Relaxed surfaces of HfSn2Na6S9 (C2/m)

Miller indices refer to the conventional cell with roughly a = 19.8 Å, b = 11.4 Å, c = 6.9 Å, beta = 108.7°. A slab's termination, or an adsorbate's site, needn't be the most stable one. Unless it was free, the lattice is the bulk crystal's, which may come from another functional.

A (331) slab (8 Hf, 48 Na, 72 S and 16 Sn atoms), relaxed in r2SCAN+rVV10 with the first 72 atoms held:
144
Lattice="11.4792 0 0 -0.0623 23.737 0 0 0 23.6151" pbc="T T F"
S 8.787 5.089 10.246
S 4.619 5.103 10.262
S 1.083 13.022 10.253
S 8.397 13.026 10.25
S 0.706 20.93 10.262
S 4.843 20.948 10.275
S 8.625 0.784 10.359
Na 2.776 3.006 10.38
Na 10.513 3.029 10.435
Sn 2.861 6.983 10.418
Na 6.698 6.973 10.428
Hf 10.501 6.984 10.433
S 0.939 8.693 10.376
Na 6.656 10.875 10.357
Sn 2.848 14.902 10.428
Sn 6.636 14.893 10.441
Na 10.482 14.897 10.435
S 4.734 16.632 10.389
Na 10.417 18.801 10.357
Na 6.65 18.892 10.405
Na 2.786 22.822 10.442
Hf 10.462 22.811 10.436
Na 6.77 3.052 10.49
S 0.921 5.274 10.51
Na 2.834 10.903 10.464
Na 10.546 10.994 10.512
S 4.75 13.162 10.481
Na 2.827 18.92 10.513
S 8.545 21.102 10.493
Sn 6.623 22.812 10.451
S 0.76 0.969 10.624
S 4.928 0.955 10.607
S 4.641 8.847 10.594
S 8.778 8.864 10.608
S 1.087 16.769 10.619
S 8.401 16.773 10.617
S 3.016 6.964 12.998
S 10.33 6.968 12.996
S 2.639 14.873 13.007
S 6.776 14.89 13.021
S 6.489 22.782 13.008
S 10.657 22.768 12.991
S 2.872 2.635 13.122
Na 8.589 4.817 13.103
S 6.667 10.575 13.134
Na 0.871 12.743 13.103
S 10.496 18.463 13.105
Na 4.647 20.685 13.125
Hf 0.955 0.926 13.179
Sn 4.794 0.925 13.164
Na 8.631 0.915 13.173
Na 4.767 4.845 13.21
S 6.683 7.105 13.226
Na 0.935 8.84 13.18
Sn 4.781 8.844 13.174
Sn 8.569 8.835 13.187
Na 8.583 12.834 13.151
S 10.478 15.044 13.239
Hf 0.916 16.753 13.182
Na 4.719 16.764 13.187
Sn 8.556 16.754 13.197
Na 0.904 20.708 13.18
Na 8.641 20.731 13.236
S 6.574 2.789 13.34
Na 1 4.936 13.258
Na 4.76 12.862 13.258
S 2.792 22.953 13.256
S 10.711 2.807 13.353
S 3.02 10.711 13.365
S 10.334 10.715 13.362
S 2.63 18.648 13.37
S 6.798 18.634 13.353
S 2.52 11.284 7.179
S 3.085 3.377 7.297
S 6.664 6.658 7.337
S 10.5 14.546 7.313
S 10.68 19.145 7.329
S 6.378 19.177 7.274
S 2.81 22.454 7.329
S 10.272 3.316 7.356
S 6.842 11.227 7.387
Na 4.819 9.184 7.541
Na 8.581 1.101 7.561
Na 4.785 1.254 7.611
Na 0.911 1.374 7.602
Na 0.938 5.131 7.587
Na 0.844 9.094 7.576
Na 8.505 9.094 7.641
Na 4.715 13.015 7.567
Na 0.845 16.944 7.631
Na 4.739 16.927 7.566
Na 8.584 17.185 7.561
Na 8.548 20.949 7.58
S 6.729 3.367 7.683
S 10.393 11.265 7.741
S 2.8 19.122 7.703
Sn 4.775 5.054 7.824
Sn 0.91 12.961 7.79
S 6.938 14.946 7.834
Sn 0.902 20.814 7.826
Sn 4.704 20.823 7.827
Hf 8.653 5 7.853
S 3.03 7.038 7.867
S 10.227 6.994 7.86
Hf 8.503 12.904 7.856
S 2.674 14.912 7.87
S 6.417 22.83 7.882
S 10.723 22.827 7.867
S 0.694 0.91 15.748
S 5 0.907 15.733
S 8.743 8.825 15.745
S 8.387 16.699 15.749
Sn 6.713 2.914 15.788
Sn 10.515 2.923 15.789
S 4.479 8.791 15.781
Hf 2.914 10.832 15.759
Sn 10.507 10.776 15.825
S 1.19 16.743 15.755
Hf 2.764 18.737 15.763
Sn 6.642 18.683 15.791
S 8.617 4.615 15.912
S 1.024 12.472 15.874
S 4.688 20.37 15.932
Na 2.869 2.788 16.035
Na 6.678 6.81 16.049
Na 10.571 6.793 15.984
Na 6.702 10.722 16.048
Na 2.912 14.643 15.974
Na 10.573 14.643 16.039
Na 10.479 18.606 16.028
Na 10.506 22.363 16.013
Na 6.632 22.483 16.004
Na 2.833 6.552 16.054
Na 6.598 14.553 16.074
Na 2.836 22.636 16.054
S 4.575 12.51 16.228
S 8.607 1.283 16.286
S 0.737 4.592 16.286
S 5.039 4.56 16.341
S 0.917 9.191 16.302
S 4.753 17.079 16.279
S 1.145 20.421 16.259
S 8.332 20.36 16.318
S 8.897 12.453 16.436

A (40-1) slab (6 Hf, 36 Na, 54 S and 12 Sn atoms), relaxed in r2SCAN+rVV10 with the first 43 atoms held:
108
Lattice="11.4764 0 0 -5.7382 14.2117 0 0 0 28.7606" pbc="T T F"
S -2.082 12.411 11.921
S 2.082 12.411 11.921
Na -3.918 10.345 12.087
Na 3.918 10.345 12.087
Na 0 10.386 12.145
S -2.065 8.274 12.367
S 2.065 8.274 12.367
S 5.738 8.18 12.566
Na 0 6.463 12.921
Sn 3.818 6.481 12.882
Sn 7.658 6.481 12.882
S 5.738 4.775 13.177
S 2.086 4.648 13.461
S 9.39 4.648 13.461
Na 0 2.595 13.66
Na 3.934 2.595 13.66
Na 7.543 2.595 13.66
S 2.086 0.541 13.859
S 9.39 0.541 13.859
S 5.738 0.414 14.143
Sn -1.92 12.921 14.438
Sn 1.92 12.921 14.438
Na 5.738 12.938 14.399
S 0 11.221 14.754
S -3.673 11.127 14.953
S 3.673 11.127 14.953
Na 5.738 9.015 15.176
Na -1.82 9.056 15.233
Na 1.82 9.056 15.233
S 3.656 6.99 15.399
S 7.82 6.99 15.399
S 0 6.88 15.709
Hf -1.911 5.19 15.953
Hf 1.911 5.19 15.953
Na 5.738 5.19 15.953
S 0 3.499 16.198
S 3.656 3.389 16.508
S 7.82 3.389 16.508
Na 1.82 1.323 16.674
Na 9.656 1.323 16.674
Na 5.738 1.364 16.731
S -2.065 13.463 16.954
S 2.065 13.463 16.954
Na -0.17 4.515 7.397
S 9.279 2.815 7.556
S 2.102 2.995 7.675
Na 3.913 4.999 7.693
S 5.706 3.022 7.938
Na -0.028 1.184 8.202
S 0.006 13.926 8.366
Sn 7.622 1.407 8.533
Sn 3.84 1.475 8.555
S 3.536 9.369 8.916
Na 5.715 11.569 8.897
S -3.57 13.747 8.862
S 3.591 13.655 8.902
S -3.589 9.467 9.025
Na -1.844 11.638 9.084
Na 1.823 11.601 9.054
S -0.027 9.539 9.512
S -0.024 6.224 9.632
Na 5.746 7.831 9.759
Sn 1.909 7.934 9.948
Sn -1.988 7.93 9.959
S 3.586 5.973 10.292
S 7.847 5.988 10.345
Na 9.59 3.825 10.422
Na 1.8 3.837 10.531
Na 5.798 3.931 10.557
S 3.691 1.84 10.977
S 7.775 1.814 10.955
S -0.006 1.684 11.079
Hf -3.838 14.201 11.38
Na -0.003 14.166 11.357
Hf 3.842 14.185 11.368
S 5.752 12.491 11.536
S 5.743 13.429 17.148
Sn -3.835 11.7 17.519
Sn 3.852 11.71 17.513
Na -0.021 11.716 17.583
S 5.741 9.993 17.8
S 2.047 9.835 17.904
S -2.109 9.8 17.979
Na -0.082 7.704 18.291
S -2.162 5.711 18.422
S 2.155 5.741 18.46
Na 3.987 7.878 18.607
Sn 3.864 3.739 18.928
Sn 7.673 3.739 18.92
Na -0.018 3.896 19.096
S 5.745 5.427 19.101
Na 7.609 7.801 19.172
S 5.758 2.101 19.372
S 9.334 2.262 19.811
Na -0.008 0.042 19.854
S 2.188 2.382 19.945
S -3.625 12.299 19.942
Na 3.93 0.096 20.027
Na 7.57 0.052 19.966
S 3.648 12.243 19.966
Hf 1.889 10.315 20.291
Hf -1.866 10.366 20.375
S 0.038 12.093 20.609
S 0.017 8.734 20.744
Na 5.777 10.477 20.845
Na 1.875 6.809 21.23
S 3.525 8.889 21.259
S -3.411 9.118 21.569

A (20-1) slab (4 Hf, 24 Na, 36 S and 8 Sn atoms), relaxed in r2SCAN+rVV10 with the first 27 atoms held:
72
Lattice="11.4764 0 0 -5.7382 10.1212 0 0 0 27.8814" pbc="T T F"
Na 0 1.274 11.831
Na 3.934 1.274 11.831
Na 7.543 1.274 11.831
S 5.738 3.436 12.388
S 2.086 3.194 12.584
S 9.39 3.194 12.584
Na 0 5.057 12.925
Sn 3.818 5.09 12.898
Sn 7.658 5.09 12.898
S -2.065 6.922 13.252
S 2.065 6.922 13.252
S 5.738 6.749 13.387
Na -3.918 8.895 13.941
Na 3.918 8.895 13.941
Na 0 8.906 14.011
S 0 0.93 14.503
S 3.656 0.691 14.729
S 7.82 0.691 14.729
Hf 1.911 2.547 15.051
Na 5.738 2.547 15.051
Hf 9.566 2.547 15.051
S 3.656 4.404 15.373
S 7.82 4.404 15.373
S 0 4.165 15.599
Na 5.738 6.31 16.091
Na -1.82 6.32 16.161
Na 1.82 6.32 16.161
Na -0.083 6.892 7.645
Na 4.291 6.719 7.809
S 5.717 8.948 7.799
S -2.228 8.304 8.324
S 2.152 8.309 8.267
Na 5.695 0.091 8.569
S 3.548 1.842 8.77
S 7.874 1.816 8.77
Hf 1.91 0.076 8.921
Hf 9.564 0.116 8.916
S -0.018 1.76 9.181
Na 5.772 3.541 9.61
Na -1.903 3.707 9.843
Na 1.848 3.695 9.864
S -0.004 5.884 10.163
S 3.674 5.749 10.34
S 7.77 5.733 10.402
Sn -1.944 7.527 10.75
Na 5.764 7.588 10.731
Sn 1.888 7.541 10.753
S -0.011 9.202 11.225
S 3.706 9.437 11.192
S -3.734 9.476 11.22
S 3.727 8.316 16.635
S -3.706 8.343 16.66
S 0.016 8.447 16.701
Sn -1.86 10.115 17.241
Sn 7.663 0.02 17.264
Na 11.44 0.036 17.255
S 2.061 1.908 17.53
S 9.412 1.936 17.488
S 5.743 1.64 17.744
Na 3.927 3.827 18.219
Na -0.067 4.025 18.347
Na 7.576 3.769 18.412
S 5.724 5.824 18.736
Sn -3.82 7.52 18.997
Sn 3.806 7.525 18.982
S 2.152 5.732 19.09
S -2.156 5.776 19.127
Na 0.05 7.584 19.491
S -2.135 9.381 19.634
S 2.252 9.397 19.626
S 5.787 8.863 19.984
Na 1.62 0.966 20.157
